Relaxed surfaces of Sr2Al2O5 (Ima2)

Miller indices refer to the conventional cell with roughly a = 15.1 Å, b = 5.6 Å, c = 5.5 Å. A slab's termination, or an adsorbate's site, needn't be the most stable one. Unless it was free, the lattice is the bulk crystal's, which may come from another functional.

A (310) slab (12 Al, 30 O and 12 Sr atoms), relaxed in r2SCAN with the first 21 atoms held:
54
Lattice="5.423 0 0 2.7115 11.1575 0 0 0 26.5032" pbc="T T F"
Sr 5.428 9.43 11.216
O 4.058 7.32 11.412
O 6.769 7.302 11.396
Al 2.845 1.958 11.75
Sr 2.716 5.15 11.843
O 4.506 2.38 12.127
O 5.351 5.007 12.309
Al 2.696 8.273 12.408
O 2.639 0.383 12.508
O 1.794 3.009 12.689
Sr 5.428 0.239 12.973
Al 5.556 3.431 13.066
O 4.058 9.227 13.404
O 6.769 9.245 13.42
Sr 5.428 7.117 13.6
O 2.639 6.671 13.795
Al 5.408 10.342 14.256
O 5.351 2.855 14.717
Sr 2.716 2.409 14.911
O 1.346 0.299 15.108
O 4.058 0.281 15.091
O 2.735 3.495 7.537
Sr 2.886 1.27 7.887
O 7.263 9.363 8.013
Al 5.652 8.91 8.252
O 4.528 10.16 8.501
O 5.14 0.924 8.763
O 5.356 7.46 9.029
Al 2.692 4.167 9.076
Al 2.835 10.44 9.073
Sr 2.739 7.299 9.322
O 1.354 5.127 9.737
O 4.052 5.094 9.746
Sr 5.422 3.009 9.882
O 2.619 2.558 10.081
Al 5.41 6.209 10.572
O 2.701 9.741 10.701
Al 2.85 6.137 15.489
Sr 2.711 9.357 15.659
O 5.407 9.143 15.835
O 4.552 6.462 15.854
O 2.57 4.495 16.03
Al 5.404 1.157 16.294
O 1.819 7.115 16.558
Sr 5.416 4.305 16.789
Al 5.537 7.656 16.768
O 1.369 2.265 17.127
O 4.05 2.276 17.083
O 2.679 10.928 17.431
Sr 5.398 11.133 17.412
Al 2.716 3.322 17.555
O 5.069 7.594 18.413
O 2.907 4.519 18.741
Sr 2.86 6.8 18.838

A (010) slab (16 Al, 40 O and 16 Sr atoms), relaxed in r2SCAN with the first 30 atoms held:
72
Lattice="5.423 0 0 0 14.8669 0 0 0 26.5186" pbc="T T F"
Al 0.133 11.15 11.473
O 5.351 2.102 11.601
O 5.351 5.331 11.601
Sr 2.716 1.659 11.805
Sr 2.716 5.774 11.805
Al 5.408 0 11.873
Al 5.408 7.433 11.873
Sr 2.716 9.093 11.94
Sr 2.716 13.208 11.94
O 5.351 9.536 12.144
O 5.351 12.765 12.144
Al 0.133 3.717 12.272
O 1.794 3.717 12.837
O 1.346 0.108 13.247
O 1.346 7.326 13.247
O 4.058 0.108 13.272
O 4.058 7.326 13.272
O 4.506 3.717 13.681
Al 2.845 3.717 14.247
O 2.639 9.536 14.375
O 2.639 12.765 14.375
Al 2.696 0 14.646
Al 2.696 7.433 14.646
Sr 0.005 9.093 14.578
Sr 0.005 13.208 14.578
Sr 0.005 1.659 14.714
Sr 0.005 5.774 14.714
O 2.639 2.102 14.917
O 2.639 5.331 14.917
Al 2.845 11.15 15.045
O 1.408 7.297 7.969
O 4.279 14.782 7.981
O 4.569 3.648 8.199
Sr 5.297 9.051 8.69
Al 3.041 3.358 8.821
O 2.59 9.61 8.829
O 2.623 12.83 8.917
Sr 0.109 1.629 9.036
Sr 0.097 13.155 8.964
O 2.603 1.72 9.106
Sr 0.157 5.569 9.082
Al 2.409 7.848 9.238
Al 3.004 14.726 9.208
Al 2.854 11.211 9.516
O 2.203 4.497 9.733
O 4.568 11.09 9.981
O 3.938 7.509 10.14
O 1.373 14.708 10.437
O 1.239 7.656 10.592
O 4.116 14.71 10.617
O 1.834 11.135 10.96
O 4.546 11.135 15.559
O 3.95 7.656 15.927
O 1.405 14.71 15.901
O 4.084 14.708 16.081
O 1.226 7.509 16.379
O 1.857 11.09 16.537
O 4.914 4.497 16.786
Al 0.142 11.211 17.002
Al 5.121 7.848 17.281
Al 0.292 14.726 17.311
O 5.315 1.72 17.413
Sr 2.868 5.569 17.436
Sr 2.82 1.629 17.483
O 5.335 12.83 17.601
Sr 2.808 13.155 17.555
Al 0.33 3.358 17.698
O 5.301 9.61 17.69
Sr 2.586 9.051 17.829
O 1.858 3.648 18.319
O 4.119 7.297 18.55
O 1.567 14.782 18.538

A (310) slab (12 Al, 30 O and 12 Sr atoms), relaxed in r2SCAN with the first 19 atoms held:
54
Lattice="5.423 0 0 2.7115 11.1575 0 0 0 27.4087" pbc="T T F"
Al 2.696 9.089 11.857
O 2.639 1.603 12.317
Sr 5.428 1.156 12.512
O 4.058 10.186 12.692
O 6.769 10.204 12.708
Al 5.556 4.842 13.046
Sr 5.428 8.034 13.139
O 1.794 5.264 13.423
O 2.639 7.891 13.605
Al 2.696 0 13.704
O 5.351 3.267 13.804
O 4.506 5.893 13.985
Sr 2.716 3.123 14.27
Al 2.845 6.315 14.362
O 1.346 0.971 14.717
O 4.058 0.953 14.7
Sr 2.716 10.001 14.897
O 5.351 9.555 15.091
Al 5.408 2.068 15.552
O 7.618 10.608 7.997
Sr 2.621 8.286 8.659
O 4.171 6.352 9.037
O 6.571 6.356 9.051
Sr 5.522 4.072 9.24
Al 5.417 0.423 9.334
O 1.603 1.066 9.639
O 4.381 1.716 10.047
O 2.232 3.706 10.303
Al 5.365 6.935 10.266
O 2.674 10.221 10.453
Al 2.71 2.092 10.55
Sr 5.431 10.232 10.572
Sr 2.678 5.832 11.035
O 4.079 8.033 11.04
O 6.72 7.997 11.044
O 5.285 5.413 11.417
Sr 5.496 5.27 16.009
O 2.637 5.755 16.004
O 1.415 3.186 16.536
O 4.057 3.238 16.489
Sr 2.719 0.906 16.751
Al 5.515 9 16.784
O 5.358 1.023 17.184
Al 2.717 4.478 17.241
O 7.158 9.457 17.193
O 5.304 7.351 17.45
O 4.361 10.004 17.617
Al 2.781 10.647 18.024
O 4.043 5.008 18.427
O 1.345 5.052 18.411
Sr 5.418 2.975 18.585
Al 5.388 6.116 18.713
Sr 2.697 8.12 19.126
O 7.914 10.355 19.667

A (110) slab (16 Al, 40 O and 16 Sr atoms), relaxed in r2SCAN with the first 30 atoms held:
72
Lattice="8.3846 0 0 -3.5075 10.2632 0 0 0 25.7942" pbc="T T F"
Sr 6.978 2.38 10.942
Sr 5.224 7.511 10.942
Al 4.164 4.148 11.224
Al 2.41 9.28 11.224
O 5.751 4.907 11.287
O 3.997 10.039 11.287
O 0.149 4.359 11.549
O -1.604 9.491 11.549
O 1.034 1.796 11.572
O -0.719 6.928 11.572
Sr 3.33 1.133 12.381
O 2.888 3.929 12.416
Sr 1.576 6.265 12.381
O 1.134 9.06 12.416
Al 0.953 3.207 12.897
Al -0.801 8.339 12.897
Sr 0.343 0.112 13.414
O 7.366 2.594 13.378
Sr -1.411 5.244 13.414
O 5.612 7.725 13.378
O 1.753 2.042 14.223
O 0.884 4.61 14.246
O -0.001 7.173 14.223
O -0.87 9.742 14.246
O 4.503 1.615 14.507
O 2.749 6.747 14.507
Al 6.223 1.986 14.57
Al 4.469 7.118 14.57
Sr 3.326 3.997 14.852
Sr 1.572 9.129 14.852
O 5.059 1.834 7.902
O 3.458 7.217 7.953
Sr 6.854 0.17 8.07
Al 5.099 7.637 8.198
Sr 5.413 4.215 8.323
O -2.1 6.563 8.722
O -2.918 9.123 8.922
O -0.069 1.412 9.181
O -0.916 4.108 9.193
Al 4.22 1.291 9.311
Al 2.54 6.493 9.343
O 2.568 0.813 9.447
O 0.828 6.214 9.412
Sr 1.347 3.306 9.464
Sr -0.338 8.526 9.588
O 3.391 4.997 9.788
O 1.623 10.089 9.827
Al 0.936 0.402 10.279
Al -0.651 5.446 10.317
O 4.495 2.531 10.567
O 2.811 7.625 10.677
O 5.184 5.57 15.145
O 6.934 0.5 15.206
Al 2.66 0.844 15.463
Al 0.888 6.114 15.531
O 4.618 8.279 15.942
O 6.296 3.089 16.024
Sr 0.458 3.032 16.195
O 1.054 0.534 16.34
Sr -1.17 8.215 16.334
O -0.7 5.449 16.399
Al 6.08 4.802 16.464
Al 4.413 9.979 16.472
O 1.088 7.519 16.623
O 0.178 10.195 16.589
O 2.114 5.095 16.874
O 3.08 2.586 17.048
Sr 5.199 1.268 17.515
Al 3.331 4.159 17.593
Sr 3.041 7.449 17.678
O 4.888 4.831 17.84
O 3.425 9.863 17.885

A (411) slab (16 Al, 40 O and 16 Sr atoms), relaxed in r2SCAN with the first 29 atoms held:
72
Lattice="7.7575 0 0 3.7033 10.7427 0 0 0 26.0435" pbc="T T F"
Sr 3.739 3.979 11.542
O 7.729 1.324 11.639
Sr 7.715 3.911 11.607
Al 9.187 6.904 11.589
Al 1.906 1.408 11.708
Al 5.785 1.408 11.708
O 3.85 1.473 11.795
Sr 7.53 9.626 11.829
Sr 3.748 9.558 11.895
Al 5.879 6.501 11.975
O 7.621 6.332 12.137
O 5.543 8.062 12.715
O 9.81 7.789 12.977
O 9.519 10.679 12.969
O 1.937 0.086 13.125
O 1.752 3.028 13.067
O 5.122 5.358 13.07
O 6.019 2.755 13.329
Sr 7.706 1.18 14.225
Sr 3.924 1.111 14.291
Al 5.396 4.104 14.272
O 7.641 9.267 14.323
Al 5.697 9.351 14.392
Al 9.576 9.351 14.392
Sr 3.739 6.827 14.512
O 3.762 9.416 14.478
Sr 7.715 6.758 14.578
Al 2.088 3.701 14.658
O 3.83 3.532 14.82
Sr 7.956 7.534 7.797
O 1.679 0.413 7.912
O 8.71 9.748 7.954
O 9.619 5.772 8.067
O 4.422 4.11 8.489
Sr 3.989 6.668 8.611
O 5.91 8.177 8.614
Sr 3.723 1.341 8.788
Al 5.276 9.754 8.931
Sr 7.73 1.536 9.048
O 7.538 4.279 9.122
Al 9.303 4.584 9.259
Al 5.813 4.266 9.445
O 3.588 9.295 9.351
Al 9.617 9.547 9.376
O 1.88 2.905 10.117
O 5.661 0.244 10.321
O 9.025 8.166 10.376
O 5.426 5.721 10.489
O 5.74 10.665 10.484
O 5.783 2.908 10.598
O 2.044 5.473 10.836
O 9.524 5.299 15.358
O 6.093 5.04 15.632
O 5.709 7.896 15.612
O 5.721 10.483 15.871
O 1.442 2.59 15.964
O 9.511 10.708 16.018
O 9.565 7.873 16.158
Al 5.692 6.465 16.668
Al 1.763 1.101 16.936
Al 2.207 6.24 16.9
Sr 3.836 9.106 16.895
O 3.985 6.444 17.016
Sr 7.556 9.235 16.996
Al 6.335 1.125 17.202
Sr 7.678 4.264 17.528
O 5.897 2.678 17.59
Sr 3.693 3.507 17.555
O 7.937 0.69 17.683
O 7.051 6.704 17.659
O 3.229 1.161 17.819
O 1.955 5.128 18.169
